Relaxed point defects in Ag2MgSiSe4 (I-4)

Each is one defect in a periodic cell, named by the atoms that it adds and removes. Nearby atoms may have rearranged, and its site needn't be the most stable one. Unless it was free, the lattice is the bulk crystal's, which may come from another functional.

Se in place of one Mg atom (Ag12Mg5Se25Si6, charge -2), loosely relaxed in r2SCAN:
48
Lattice="2.9959 -8.9876 -5.5998 2.9959 8.9876 -5.5998 8.9876 -2.9959 5.5998" pbc="T T T"
Ag 5.98 0.049 -11.161
Si 8.963 -0.005 -8.408
Ag 6.198 -2.891 -8.269
Ag 6.086 3.065 -8.183
Se 4.291 -4.526 -7.121
Se 4.369 1.249 -7.138
Se 7.509 -0.984 -7.024
Ag 8.863 -2.809 -5.797
Ag 3.174 3.03 -5.692
Mg 5.896 -5.848 -5.587
Ag 9.157 2.395 -5.093
Se 4.497 -0.895 -4.966
Se 10.674 -1.527 -4.267
Se 4.711 -7.556 -4.118
Se 7.34 -4.314 -4.138
Se 13.263 -4.3 -4.101
Se 6.988 1.474 -4.08
Se 4.754 4.464 -4.123
Se 4.227 -2.48 -3.166
Ag 3.248 0.413 -3.071
Ag 8.947 -6.114 -3.046
Ag 9.067 0.243 -3.029
Si 11.946 -2.854 -2.89
Si 6.043 3.056 -2.817
Si 6.159 -3.299 -2.461
Se 10.373 -4.138 -1.822
Se 7.411 -7.676 -1.559
Se 10.662 -10.202 -1.534
Se 7.462 -1.718 -1.461
Se 1.383 -1.584 -1.488
Se 10.681 1.759 -1.475
Se 7.372 4.396 -1.496
Se 4.634 1.895 -1.392
Se 4.966 -4.667 -1.015
Ag 11.708 -5.714 -0.254
Mg 3.134 -3.015 -0.181
Ag 5.923 -0.056 -0.139
Mg 9.057 -8.877 -0.026
Mg 9.017 3.096 -0.031
Mg 9.094 -2.97 0.05
Se 7.697 1.364 1.339
Se 10.293 -1.192 1.442
Se 10.367 -7.293 1.525
Se 7.741 -4.656 1.471
Se 4.278 -1.352 1.456
Si 9.061 -5.925 2.836
Ag 6.049 -2.949 2.754
Si 8.99 0.116 2.754

Se in place of one Mg atom (Ag12Mg5Se25Si6, charge -4), loosely relaxed in r2SCAN:
48
Lattice="2.9959 -8.9876 -5.5998 2.9959 8.9876 -5.5998 8.9876 -2.9959 5.5998" pbc="T T T"
Ag 5.692 -2.524 -8.365
Si 8.998 -0.056 -8.391
Ag 5.805 2.901 -8.329
Se 4.218 -4.761 -7.068
Se 4.359 1.006 -7.149
Se 7.564 -1.114 -7.026
Mg 5.962 -6.027 -5.692
Ag 3.152 -2.753 -5.631
Ag 8.978 -2.783 -5.595
Mg 11.987 -0.023 -5.551
Ag 3.613 3 -5.482
Ag 3.055 8.747 -5.513
Mg 5.844 5.539 -5.432
Se 6.475 2.776 -5.083
Ag 9.117 2.104 -4.836
Ag 7.064 0.057 -4.736
Se 12.971 -4.413 -4.344
Se 7.239 -4.341 -4.243
Se 4.924 -1.485 -4.213
Se 4.722 -7.668 -4.127
Se 10.563 -1.451 -3.978
Se 4.375 4.645 -3.512
Ag 8.897 -5.969 -2.903
Si 5.932 -3.019 -2.852
Si 11.876 -2.962 -2.917
Ag 3.094 0.026 -2.925
Si 6.191 2.925 -2.801
Ag 8.976 5.925 -2.79
Se 7.924 1.296 -2.52
Se 4.58 -4.322 -1.656
Se 10.545 -4.327 -1.584
Se 7.374 -7.695 -1.482
Se 7.333 -1.903 -1.468
Se 1.6 -1.71 -1.496
Se 4.63 1.679 -1.499
Se 10.615 -10.398 -1.442
Se 7.306 4.416 -1.367
Se 11.085 1.635 -1.327
Mg 8.885 2.632 -0.405
Ag 5.943 -0.14 -0.074
Mg 8.946 -3.11 0.023
Se 10.403 -7.284 1.385
Se 10.242 -1.359 1.426
Se 4.22 -1.472 1.468
Se 7.624 1.265 1.494
Se 7.721 -4.783 1.551
Si 8.923 -0.086 2.8
Si 9.167 -6.011 2.868

Se in place of one Mg atom (Ag12Mg5Se25Si6, charge +1, atomic moments summing to 0.7 μB), loosely relaxed in r2SCAN:
48
Lattice="2.9959 -8.9876 -5.5998 2.9959 8.9876 -5.5998 8.9876 -2.9959 5.5998" pbc="T T T"
Ag 6.071 -3.069 -8.486
Se 4.359 1.414 -7.292
Se 7.569 -1.267 -7.243
Se 4.371 -4.655 -7.107
Ag 8.922 -2.881 -5.788
Mg 5.999 -5.927 -5.588
Ag 3.072 -2.935 -5.578
Ag 8.971 2.846 -5.583
Se 5.587 0.168 -5.102
Se 4.751 -7.643 -4.185
Se 10.699 -1.705 -4.228
Se 4.695 4.27 -4.203
Se 13.313 -4.385 -4.13
Se 7.369 -4.314 -4.124
Se 7.288 1.541 -3.97
Se 4.554 -1.708 -3.755
Si 6.02 -9.022 -2.867
Ag 3.095 -5.974 -2.936
Si 11.998 -3.014 -2.874
Ag 9 -5.98 -2.769
Si 5.931 3.024 -2.755
Si 11.971 2.971 -2.819
Si 6.096 -3.085 -2.711
Ag 9.165 -0.179 -2.734
Ag 2.789 0.133 -2.565
Se 10.629 -10.272 -1.534
Se 7.361 -7.727 -1.525
Se 4.676 -4.37 -1.466
Se 10.676 -4.274 -1.494
Se 10.577 1.695 -1.53
Se 7.353 4.318 -1.544
Se 1.287 -1.743 -1.439
Se 7.403 -1.714 -1.445
Se 4.626 1.712 -1.441
Ag 11.926 -0.065 -0.123
Ag 11.948 -11.926 0.002
Mg 9.017 -8.983 -0.024
Mg 3.012 -3.018 -0.031
Mg 9.03 -3.029 0.033
Ag 6.042 0.011 -0.002
Mg 8.971 3.011 -0.014
Se 7.67 -4.692 1.449
Se 4.329 -1.379 1.428
Se 10.313 -7.332 1.473
Se 10.289 -1.327 1.485
Se 7.691 1.388 1.496
Ag 6.03 -2.989 2.726
Si 8.993 0.033 2.792

Se in place of one Mg atom (Ag12Mg5Se25Si6, charge -1, atomic moments summing to 0.7 μB), loosely relaxed in r2SCAN:
48
Lattice="2.9959 -8.9876 -5.5998 2.9959 8.9876 -5.5998 8.9876 -2.9959 5.5998" pbc="T T T"
Si 8.981 -0.018 -8.405
Ag 6.145 -2.839 -8.278
Se 4.401 1.304 -7.172
Se 4.326 -4.56 -7.103
Se 7.546 -1.013 -7.01
Ag 8.926 -2.865 -5.862
Ag 3.141 3.026 -5.708
Ag 3.004 -8.962 -5.579
Mg 5.93 -5.922 -5.607
Ag 9.096 2.45 -5.206
Se 4.615 -0.613 -4.987
Se 7.356 -4.34 -4.168
Se 10.621 -1.604 -4.193
Se 6.947 1.483 -4.161
Se 4.721 -7.588 -4.122
Se 13.263 -4.311 -4.109
Se 4.682 4.436 -4.09
Se 4.281 -2.271 -3.25
Ag 9.033 0.297 -3.077
Ag 3.101 0.478 -3.05
Ag 8.983 -5.982 -2.889
Si 11.975 -2.883 -2.858
Si 5.992 3.025 -2.821
Ag 3.117 -5.913 -2.681
Si 6.163 -3.305 -2.542
Se 7.431 -7.693 -1.556
Se 10.559 -4.22 -1.592
Se 10.652 -10.225 -1.512
Se 7.474 -1.739 -1.543
Se 1.383 -1.609 -1.522
Se 10.649 1.743 -1.492
Se 7.386 4.34 -1.55
Se 4.658 1.803 -1.393
Se 4.89 -4.599 -1.113
Mg 3.051 -3.033 -0.096
Ag 6.023 -0.097 -0.092
Mg 9.007 -8.96 0.005
Ag 11.959 -5.732 -0.004
Mg 8.995 3.064 -0.019
Mg 9.024 -2.974 0.055
Se 4.283 -1.357 1.437
Se 10.214 -1.154 1.398
Se 7.646 1.411 1.422
Se 10.336 -7.333 1.516
Se 7.708 -4.68 1.457
Ag 6.047 -2.942 2.725
Si 9.036 -5.949 2.82
Si 8.953 0.128 2.789

Se in place of one Mg atom (Ag12Mg5Se25Si6, charge -3, atomic moments summing to 0.7 μB), relaxed in r2SCAN:
48
Lattice="2.9959 -8.9876 -5.5998 2.9959 8.9876 -5.5998 8.9876 -2.9959 5.5998" pbc="T T T"
Ag 5.606 -2.626 -8.379
Si 8.975 -0.056 -8.386
Ag 5.832 2.896 -8.255
Se 4.304 0.98 -7.169
Se 4.264 -4.718 -7.07
Se 7.51 -1.172 -7.085
Mg 5.951 -6.012 -5.636
Ag 3.125 -2.755 -5.59
Ag 8.889 -2.8 -5.565
Mg 12.014 -0.049 -5.56
Ag 3.665 3.102 -5.581
Mg 5.937 5.765 -5.474
Ag 3.057 8.809 -5.541
Se 6.182 2.498 -5.029
Ag 9.026 2.154 -4.913
Ag 7.092 -0.065 -4.735
Se 12.98 -4.38 -4.388
Se 4.693 -7.653 -4.098
Se 7.244 -4.386 -4.147
Se 4.92 -1.576 -4.12
Se 10.533 -1.467 -4.023
Se 4.461 4.723 -3.644
Si 11.829 -2.98 -2.956
Ag 8.902 -6.044 -2.854
Ag 3.107 0.019 -2.937
Si 6.146 2.909 -2.771
Ag 9.009 5.917 -2.791
Si 5.951 -3.073 -2.737
Se 7.936 1.344 -2.621
Se 10.542 -4.36 -1.595
Se 10.66 -10.36 -1.494
Se 4.655 -4.417 -1.46
Se 1.572 -1.679 -1.527
Se 4.607 1.704 -1.478
Se 7.338 -7.721 -1.443
Se 7.37 -1.89 -1.435
Se 11.028 1.614 -1.365
Se 7.26 4.449 -1.406
Mg 8.895 2.727 -0.398
Ag 6.016 -0.081 -0.105
Mg 9.009 -3.096 0.047
Se 10.43 -7.323 1.423
Se 10.326 -1.306 1.398
Se 7.74 -4.787 1.536
Se 4.29 -1.389 1.481
Se 7.675 1.309 1.468
Si 8.985 -0.045 2.763
Si 9.166 -6.027 2.856

Ag in place of one Se atom (Ag13Mg6Se23Si6, charge +1), relaxed in r2SCAN:
48
Lattice="2.9959 -8.9876 -5.5998 2.9959 8.9876 -5.5998 8.9876 -2.9959 5.5998" pbc="T T T"
Ag 5.976 0.024 -11.161
Ag 6.023 -3.092 -8.379
Si 8.936 -0.034 -8.411
Ag 5.949 2.977 -8.39
Se 4.326 -4.715 -7.061
Se 7.569 -1.278 -7.069
Se 4.329 1.302 -7.05
Mg 6.008 -6.011 -5.63
Ag 8.899 -3.001 -5.609
Ag 3.032 -2.944 -5.588
Mg 5.936 5.998 -5.618
Mg 6.066 0.13 -5.53
Se 10.772 -1.766 -4.192
Se 4.666 4.295 -4.187
Se 4.692 -7.61 -4.089
Se 7.294 -4.383 -4.081
Se 13.33 -4.419 -4.071
Se 4.748 -1.575 -4.13
Ag 7.848 1.783 -3.954
Si 5.987 2.937 -2.887
Si 12.032 -3.066 -2.772
Si 5.999 -2.973 -2.837
Ag 2.946 -0.027 -2.815
Ag 8.931 -6.036 -2.689
Ag 8.87 6.023 -2.738
Ag 9.279 -0.336 -2.613
Se 4.619 1.663 -1.562
Se 10.482 1.745 -1.582
Se 10.619 -10.321 -1.517
Se 4.599 -4.254 -1.533
Se 10.607 -4.298 -1.477
Se 1.288 -1.7 -1.498
Se 7.321 -1.66 -1.484
Se 7.262 4.281 -1.514
Se 7.341 -7.817 -1.434
Ag 6.325 -5.776 -0.35
Ag 11.849 0.048 -0.095
Mg 9.069 -9.033 0.032
Mg 8.974 -2.975 0.004
Ag 5.951 0.05 0.021
Mg 8.907 3.037 0.033
Se 10.282 -7.318 1.486
Se 7.625 -4.582 1.517
Se 4.245 -1.356 1.468
Se 10.273 -1.343 1.485
Se 7.653 1.368 1.524
Si 8.953 -5.983 2.76
Si 8.97 -0.003 2.8

Ag in place of one Se atom (Ag13Mg6Se23Si6, charge +3), loosely relaxed in r2SCAN:
48
Lattice="2.9959 -8.9876 -5.5998 2.9959 8.9876 -5.5998 8.9876 -2.9959 5.5998" pbc="T T T"
Ag 5.964 -3.244 -8.504
Si 8.957 -0.111 -8.424
Se 7.697 -1.612 -7.249
Se 4.326 1.284 -7.146
Se 4.35 -4.652 -6.968
Mg 5.481 -0.831 -6.421
Ag 9.058 -3.061 -5.58
Ag 14.952 -2.986 -5.6
Ag 3.171 -2.673 -5.53
Mg 5.844 -5.894 -5.308
Se 4.74 4.187 -4.278
Se 10.764 -1.688 -4.244
Se 13.33 -4.397 -4.085
Se 4.64 -7.709 -4.041
Se 7.366 -4.305 -4.03
Se 4.876 -1.304 -3.979
Ag 2.911 -6.002 -2.889
Si 11.969 -3.022 -2.861
Si 6.026 -2.927 -2.809
Ag 2.711 -0.052 -2.762
Ag 9.294 -0.35 -2.551
Si 5.746 3.196 -2.571
Ag 8.799 -6.11 -2.522
Ag 6.633 0.737 -2.515
Se 10.532 1.732 -1.657
Se 4.615 -4.255 -1.621
Se 10.651 -10.308 -1.511
Se 10.598 -4.282 -1.524
Se 7.397 4.266 -1.547
Se 1.281 -1.772 -1.426
Se 7.325 -1.616 -1.382
Se 4.408 1.756 -1.441
Se 7.208 -7.904 -1.332
Ag 6.544 -5.577 -0.551
Ag 11.852 0.025 -0.208
Mg 9.121 -8.962 -0.011
Mg 3.046 -2.994 -0.033
Mg 9.023 2.953 0.046
Mg 9.111 -2.921 0.075
Ag 5.922 0.29 0.23
Se 10.383 -7.236 1.399
Se 4.323 -1.35 1.425
Se 7.713 -4.547 1.479
Se 10.342 -1.218 1.518
Se 7.699 1.487 1.649
Si 9.008 -5.98 2.708
Ag 5.994 -2.922 2.73
Si 8.989 0.043 2.865

Ag in place of one Se atom (Ag13Mg6Se23Si6, charge -1), loosely relaxed in r2SCAN:
48
Lattice="2.9959 -8.9876 -5.5998 2.9959 8.9876 -5.5998 8.9876 -2.9959 5.5998" pbc="T T T"
Ag 5.817 -3.055 -8.372
Ag 5.929 3.046 -8.187
Se 7.714 -1.408 -7.249
Se 4.167 -4.666 -7.027
Se 4.559 1.175 -6.841
Mg 5.807 -5.885 -5.469
Ag 2.969 -2.796 -5.472
Mg 6.546 -0.045 -5.408
Ag 9.113 -2.641 -5.331
Ag 9.282 1.304 -5.281
Se 13.34 -4.332 -4.104
Se 7.229 -4.197 -4.146
Se 4.776 -1.51 -4.07
Se 4.547 4.5 -4.11
Se 4.632 -7.636 -4.043
Se 11.037 -1.475 -3.947
Ag 7.4 1.753 -3.576
Ag 8.653 -0.558 -3.383
Ag 9.113 -5.731 -3.048
Si 6.045 -9.064 -2.935
Si 11.904 2.983 -2.869
Ag 8.894 5.774 -2.938
Ag 3.011 0.107 -2.798
Si 5.913 -2.973 -2.716
Si 12.187 -2.974 -2.678
Si 5.843 3.217 -2.68
Se 7.569 -7.719 -1.837
Se 10.585 -10.377 -1.675
Se 1.304 -1.664 -1.614
Se 10.526 1.708 -1.583
Se 10.645 -4.193 -1.493
Se 4.723 -4.364 -1.373
Se 7.303 -1.667 -1.428
Se 4.412 1.914 -1.381
Se 7.206 4.53 -1.269
Mg 9.124 -8.954 -0.14
Mg 2.909 -3.034 -0.125
Ag 12.012 0.065 -0.135
Ag 5.894 0.187 -0.101
Mg 8.977 3.107 -0.068
Mg 8.909 -3.027 0.062
Se 7.554 -4.865 1.278
Se 4.301 -1.409 1.305
Se 10.277 -1.306 1.414
Se 7.706 1.407 1.403
Se 10.333 -7.345 1.5
Si 8.953 0.009 2.734
Ag 9.005 -2.934 5.538

Ag in place of one Se atom (Ag13Mg6Se23Si6, charge +2, atomic moments summing to 0.6 μB), relaxed in r2SCAN:
48
Lattice="2.9959 -8.9876 -5.5998 2.9959 8.9876 -5.5998 8.9876 -2.9959 5.5998" pbc="T T T"
Ag 6.073 -3.297 -8.458
Si 8.964 -0.087 -8.444
Ag 5.892 2.996 -8.418
Se 7.713 -1.558 -7.217
Se 4.287 1.285 -7.102
Se 4.295 -4.613 -7
Mg 5.446 -0.856 -6.462
Ag 14.926 -3.002 -5.582
Ag 9.002 -3.08 -5.545
Ag 3.095 -2.692 -5.541
Mg 5.807 -5.908 -5.39
Se 10.754 -1.683 -4.248
Se 4.812 4.196 -4.242
Se 4.613 -7.684 -4.025
Se 13.341 -4.41 -4.012
Se 7.308 -4.34 -4.039
Se 4.84 -1.359 -4.008
Si 11.957 -3.005 -2.851
Si 6.003 -2.955 -2.808
Ag 6.661 0.607 -2.823
Ag 8.908 6.012 -2.792
Ag 2.82 0.074 -2.658
Si 5.944 2.96 -2.699
Ag 8.833 -6.102 -2.566
Ag 9.358 -0.315 -2.534
Se 4.611 -4.255 -1.568
Se 10.575 1.764 -1.585
Se 10.64 -10.306 -1.523
Se 10.559 -4.257 -1.526
Se 7.359 4.272 -1.484
Se 7.239 -7.877 -1.363
Se 1.325 -1.715 -1.445
Se 7.329 -1.628 -1.426
Se 4.404 1.831 -1.383
Ag 6.557 -5.584 -0.517
Ag 11.908 0.09 -0.101
Mg 9.115 -8.962 -0.013
Mg 3.027 -2.977 0.005
Ag 5.928 0.26 0.034
Mg 8.999 3.006 0.043
Mg 9.075 -2.911 0.085
Se 10.364 -7.248 1.433
Se 4.345 -1.321 1.424
Se 7.706 -4.537 1.514
Se 10.325 -1.222 1.517
Se 7.661 1.449 1.577
Si 9.016 -5.957 2.748
Si 8.962 0.056 2.832

Ag in place of one Mg atom (Ag13Mg5Se24Si6, charge -1), relaxed in r2SCAN:
48
Lattice="2.9959 -8.9876 -5.5998 2.9959 8.9876 -5.5998 8.9876 -2.9959 5.5998" pbc="T T T"
Ag 6.031 -3.002 -8.426
Si 8.998 -0.04 -8.423
Ag 5.987 2.971 -8.408
Se 7.641 -1.308 -7.156
Se 4.353 -4.686 -7.101
Se 4.319 1.328 -7.136
Mg 6 -5.983 -5.611
Ag 3.001 -2.988 -5.584
Ag 8.935 -2.986 -5.631
Ag 14.962 -2.984 -5.575
Ag 5.979 0.007 -5.595
Mg 11.959 0.003 -5.605
Ag 8.991 2.973 -5.553
Mg 6.005 5.968 -5.6
Se 10.659 -1.653 -4.151
Se 4.725 -7.637 -4.132
Se 7.277 -4.357 -4.101
Se 13.268 -4.354 -4.1
Se 4.664 -1.673 -4.062
Se 4.718 4.324 -4.124
Se 7.333 1.635 -4.045
Ag 8.984 -5.99 -2.793
Si 5.949 -3.017 -2.795
Si 11.977 -2.963 -2.81
Ag 2.996 -0.028 -2.779
Ag 9.005 -0.029 -2.79
Si 6.037 2.985 -2.805
Si 11.983 2.994 -2.794
Ag 8.977 5.982 -2.795
Se 10.619 -10.274 -1.494
Se 7.347 -7.697 -1.509
Se 4.629 -4.346 -1.472
Se 10.625 -4.288 -1.504
Se 1.346 -1.708 -1.465
Se 7.341 -1.73 -1.488
Se 4.632 1.716 -1.503
Se 10.617 1.713 -1.489
Se 7.348 4.308 -1.463
Mg 8.998 -2.996 -0.013
Ag 6.011 0.024 -0.039
Ag 11.976 -0.011 -0.019
Mg 8.989 3.011 0.001
Se 4.331 -1.362 1.45
Se 10.266 -7.351 1.49
Se 7.709 -4.623 1.497
Se 10.287 -1.363 1.503
Se 7.7 1.358 1.486
Si 8.991 0.001 2.797

Mg in place of one Se atom (Ag12Mg7Se23Si6, charge +2), loosely relaxed in r2SCAN:
48
Lattice="2.9959 -8.9876 -5.5998 2.9959 8.9876 -5.5998 8.9876 -2.9959 5.5998" pbc="T T T"
Si 8.936 -0.002 -8.377
Ag 5.885 2.941 -8.345
Ag 6.726 -3.345 -7.968
Se 4.242 1.235 -7.083
Se 4.432 -4.515 -7.035
Mg 5.037 -1.238 -6.904
Se 7.605 -1.096 -6.848
Ag 8.796 -3.18 -5.82
Mg 5.896 -6.019 -5.517
Ag 14.914 -3.09 -5.484
Se 10.587 -1.701 -4.341
Se 4.785 -1.518 -4.187
Se 4.875 4.213 -4.208
Se 7.299 -4.402 -4.081
Se 4.616 -7.646 -4.04
Se 13.248 -4.381 -3.906
Mg 6.28 0.306 -3.133
Si 5.98 -3.023 -2.874
Si 11.837 -2.888 -2.886
Si 6.227 2.855 -2.905
Ag 2.945 0.12 -2.676
Ag 8.933 -6.041 -2.62
Ag 9.517 -0.209 -2.529
Se 4.606 -4.248 -1.552
Se 7.315 -1.569 -1.577
Se 10.467 -4.15 -1.507
Se 1.369 -1.632 -1.461
Se 10.627 1.834 -1.47
Se 7.418 4.284 -1.528
Se 10.757 -10.202 -1.39
Se 7.325 -7.767 -1.423
Se 4.63 1.787 -1.431
Ag 6.505 -5.583 -0.425
Ag 11.804 -5.878 -0.1
Ag 11.982 0.085 -0.077
Mg 9.045 -8.953 0.028
Mg 3.01 -2.951 0.012
Mg 8.995 -2.818 0.125
Ag 5.914 0.071 0.094
Mg 8.961 3.039 0.081
Se 10.305 -7.288 1.53
Se 10.35 -1.199 1.544
Se 7.685 -4.487 1.557
Se 4.27 -1.365 1.571
Se 7.664 1.406 1.561
Si 9.012 -5.893 2.792
Si 9.028 0.119 2.854
Ag 6.027 -2.844 2.973

Mg in place of one Se atom (Ag12Mg7Se23Si6, charge -2), loosely relaxed in r2SCAN:
48
Lattice="2.9959 -8.9876 -5.5998 2.9959 8.9876 -5.5998 8.9876 -2.9959 5.5998" pbc="T T T"
Ag 5.615 -3.059 -8.296
Se 7.697 -1.463 -7.324
Se 4.379 1.418 -7.153
Se 4.199 -4.729 -6.851
Mg 6.34 0.211 -5.994
Ag 3.067 3.216 -5.66
Mg 6.031 -6.001 -5.506
Mg 6.043 5.751 -5.537
Ag 8.854 -2.824 -5.344
Ag 8.735 -0.062 -4.595
Ag 7.479 2.237 -4.453
Se 4.953 -1.264 -4.406
Se 10.915 -1.521 -4.232
Se 13.364 -4.266 -4.143
Se 4.768 -7.627 -4.001
Se 7.248 -4.376 -3.995
Se 4.507 4.517 -3.893
Ag 3.059 -0.066 -3.007
Ag 8.874 -6.143 -2.868
Mg 6.508 0.217 -2.914
Ag 8.973 5.707 -2.898
Si 6.135 -9.072 -2.842
Si 12.045 -2.907 -2.839
Si 6.052 3.181 -2.765
Si 5.575 -3.213 -2.653
Ag 3.109 -5.709 -2.54
Se 10.545 -4.169 -1.67
Se 10.662 -10.386 -1.623
Se 10.641 1.769 -1.643
Se 7.225 -1.812 -1.461
Se 1.548 -1.712 -1.481
Se 4.628 1.723 -1.478
Se 7.338 -7.761 -1.401
Se 7.281 4.469 -1.244
Se 4.743 -4.944 -0.688
Mg 9.242 -8.89 -0.103
Mg 9.085 3.084 -0.067
Mg 9.01 -2.894 0.009
Ag 0.193 0.07 -0.045
Ag 6.079 0.078 0.039
Ag 11.885 -5.465 0.141
Se 7.803 -4.716 1.358
Se 4.406 -1.421 1.414
Se 10.494 -7.251 1.498
Se 10.394 -1.268 1.457
Se 7.826 1.422 1.506
Si 9.093 -5.917 2.783
Si 9.055 -0.011 2.82

Mg in place of one Se atom (Ag12Mg7Se23Si6, charge -1, atomic moments summing to 0.6 μB), relaxed in r2SCAN:
48
Lattice="2.9959 -8.9876 -5.5998 2.9959 8.9876 -5.5998 8.9876 -2.9959 5.5998" pbc="T T T"
Ag 5.598 -3.074 -8.351
Ag 6.059 3.069 -8.155
Se 7.708 -1.525 -7.336
Se 4.353 1.33 -7.017
Se 4.255 -4.754 -6.858
Mg 6.25 0 -5.942
Ag 3.119 -8.894 -5.616
Mg 6.094 -6.058 -5.558
Mg 5.997 5.914 -5.581
Ag 2.954 -2.639 -5.487
Ag 8.933 -2.779 -5.306
Ag 8.728 0.029 -4.752
Ag 7.449 2.322 -4.624
Se 4.919 -1.447 -4.183
Se 13.325 -4.247 -4.125
Se 10.867 -1.46 -4.07
Se 4.777 -7.626 -4.024
Se 7.326 -4.427 -4.008
Se 4.517 4.578 -3.981
Ag 3.023 -0.031 -2.955
Mg 6.608 0.239 -2.951
Si 6.125 3.313 -2.872
Ag 9.023 5.775 -2.889
Si 6.112 -9.065 -2.825
Ag 8.923 -6.186 -2.786
Si 12.013 -2.932 -2.781
Si 5.824 -3.243 -2.622
Se 10.633 -10.354 -1.602
Se 10.563 -4.228 -1.589
Se 10.579 1.75 -1.641
Se 4.744 1.767 -1.607
Se 1.442 -1.664 -1.511
Se 7.272 -1.795 -1.434
Se 7.287 -7.756 -1.345
Se 7.3 4.532 -1.27
Se 4.728 -4.698 -0.94
Ag 12.014 0.237 -0.068
Mg 9.065 3.105 -0.071
Mg 9.198 -8.911 -0.044
Ag 6.066 0.145 0.03
Mg 9.026 -2.956 0.073
Se 7.728 -4.765 1.334
Se 4.417 -1.365 1.416
Se 10.461 -7.292 1.547
Se 10.38 -1.265 1.465
Se 7.826 1.434 1.517
Si 9.03 -5.945 2.774
Si 9.047 -0.008 2.832

Mg in place of one Ag atom (Ag11Mg7Se24Si6, charge +1), relaxed in r2SCAN:
48
Lattice="2.9959 -8.9876 -5.5998 2.9959 8.9876 -5.5998 8.9876 -2.9959 5.5998" pbc="T T T"
Ag 6.024 -3.009 -8.418
Si 8.988 -0.038 -8.408
Se 4.361 -4.68 -7.098
Se 7.615 -1.3 -7.103
Se 4.369 1.306 -7.115
Mg 6.013 -5.97 -5.627
Ag 3.004 -2.977 -5.603
Ag 8.972 -3.003 -5.599
Mg 5.988 0.004 -5.592
Ag 8.978 3.012 -5.591
Mg 6.025 5.962 -5.584
Se 4.674 -7.674 -4.175
Se 13.312 -4.33 -4.166
Se 7.286 -4.358 -4.105
Se 4.691 -1.636 -4.106
Se 10.69 -1.633 -4.135
Se 7.297 1.634 -4.106
Se 4.702 4.335 -4.123
Ag 2.984 -5.988 -2.828
Ag 8.991 -5.991 -2.807
Si 5.985 -3.002 -2.807
Si 11.99 -2.964 -2.821
Ag 2.998 -0.025 -2.774
Ag 8.966 -0.028 -2.798
Si 5.993 2.982 -2.805
Si 11.943 2.993 -2.806
Ag 8.976 5.978 -2.762
Se 7.319 -7.678 -1.524
Se 4.618 -4.311 -1.52
Se 10.655 -4.294 -1.537
Se 7.338 -1.716 -1.483
Se 4.631 1.691 -1.497
Se 10.616 1.679 -1.502
Se 7.339 4.282 -1.479
Se 10.66 -10.301 -1.438
Se 1.32 -1.688 -1.434
Mg 8.958 -8.943 0
Mg 9.005 -3.01 -0.033
Ag 5.999 0.01 -0.013
Ag 11.982 -0.014 -0.002
Mg 8.965 2.957 -0.016
Se 10.278 -7.313 1.491
Se 7.685 -4.613 1.496
Se 4.314 -1.365 1.495
Se 10.299 -1.388 1.502
Se 7.698 1.327 1.514
Si 9.03 -0.008 2.793
Mg 8.985 -3.002 5.591

Si in place of one Se atom (Ag12Mg6Se23Si7, charge -2), relaxed in r2SCAN:
48
Lattice="2.9959 -8.9876 -5.5998 2.9959 8.9876 -5.5998 8.9876 -2.9959 5.5998" pbc="T T T"
Ag 5.957 -3.023 -8.448
Ag 6.002 2.937 -8.282
Se 7.598 -1.298 -7.179
Se 4.309 -4.689 -7.084
Se 4.348 1.217 -7.063
Mg 5.971 -5.975 -5.596
Ag 8.942 -2.892 -5.588
Mg 11.939 0.018 -5.598
Ag 3.089 3.021 -5.594
Mg 6.016 5.911 -5.554
Mg 6.079 0.031 -5.54
Ag 8.913 2.965 -5.459
Si 7.41 1.626 -4.172
Se 4.7 -7.642 -4.119
Se 13.263 -4.37 -4.145
Se 7.257 -4.318 -4.125
Se 4.676 -1.646 -4.137
Se 10.674 -1.607 -4.069
Se 4.699 4.375 -4.043
Ag 8.805 0.072 -2.965
Ag 8.974 -5.988 -2.871
Si 6.13 2.904 -2.884
Si 6.014 -9.008 -2.822
Si 5.954 -2.985 -2.793
Si 11.979 -3.001 -2.829
Ag 3.085 0.044 -2.756
Ag 8.972 5.871 -2.744
Se 10.601 -10.28 -1.508
Se 7.359 -7.669 -1.537
Se 4.671 -4.329 -1.476
Se 10.6 -4.31 -1.535
Se 1.442 -1.703 -1.48
Se 7.33 -1.742 -1.451
Se 10.677 1.694 -1.487
Se 4.606 1.779 -1.456
Se 7.284 4.34 -1.394
Ag 5.948 0.039 -0.065
Mg 8.979 2.997 -0.088
Ag 11.932 -5.986 0.02
Mg 9.015 -2.99 -0.004
Se 7.708 1.346 1.449
Se 10.307 -7.398 1.531
Se 7.785 -4.632 1.5
Se 4.332 -1.384 1.493
Se 10.307 -1.344 1.493
Si 9.038 -5.995 2.834
Si 8.979 -0.004 2.781
Ag 8.993 -3.01 5.571
